Relaxed surfaces of Hf2N2Po (P21/m)

Miller indices refer to the conventional cell with roughly a = 6.6 Å, b = 4.1 Å, c = 7.4 Å, beta = 106.3°. A slab's termination, or an adsorbate's site, needn't be the most stable one. Unless it was free, the lattice is the bulk crystal's, which may come from another functional.

A (100) slab (8 Hf, 8 N and 4 Po atoms), relaxed in r2SCAN:
20
Lattice="4.015 0 0 0 7.3221 0 0 0 28.1199" pbc="T T F"
Po 1.004 1.919 7.647
Hf 1.004 0.192 10.026
Hf 1.004 3.519 10.087
N 3.011 0.104 10.711
N 3.011 3.603 10.765
N 1.004 5.532 10.789
N 1.004 1.813 11.278
Hf 3.011 5.535 11.609
Hf 3.011 1.854 11.938
Po 1.004 3.76 13.881
Po 3.011 7.151 14.238
Hf 1.004 1.735 16.182
Hf 1.004 5.376 16.511
N 3.011 1.776 16.842
N 3.011 5.379 17.331
N 1.004 3.485 17.409
N 1.004 7.308 17.354
Hf 3.011 0.07 18.033
Hf 3.011 3.397 18.094
Po 3.011 1.67 20.473

A (100) slab (16 Hf, 16 N and 8 Po atoms), relaxed in r2SCAN:
40
Lattice="7.3221 0 0 0 8.0299 0 0 0 28.1199" pbc="T T F"
Po 1.839 2.908 7.638
Po 5.417 6.901 7.637
Hf 0.107 2.884 10.012
Hf 7.148 6.896 10.011
Hf 3.485 2.882 10.052
Hf 3.77 6.894 10.051
N 3.615 0.876 10.746
N 7.289 0.873 10.718
N 7.288 4.888 10.723
N 3.64 4.891 10.751
N 5.476 2.884 10.853
N 1.78 6.898 10.852
N 1.77 2.881 11.195
N 5.485 6.896 11.194
Hf 1.799 0.774 11.77
Hf 5.466 0.97 11.756
Hf 5.456 4.789 11.774
Hf 1.79 4.985 11.76
Po 3.736 2.991 13.87
Po 3.512 7.006 13.868
Po 7.175 1.024 14.25
Po 0.077 5.039 14.252
Hf 1.79 3.241 16.35
Hf 5.455 7.256 16.346
Hf 5.445 3.045 16.363
Hf 1.799 7.06 16.36
N 1.818 1.133 16.925
N 5.426 5.149 16.925
N 5.435 1.131 17.267
N 1.809 5.147 17.268
N 3.622 3.142 17.402
N 7.296 3.139 17.374
N 3.623 7.157 17.397
N 7.271 7.154 17.369
Hf 0.104 1.133 18.068
Hf 3.482 1.131 18.108
Hf 3.763 5.149 18.109
Hf 7.141 5.151 18.068
Po 1.75 1.107 20.482
Po 5.494 5.144 20.483
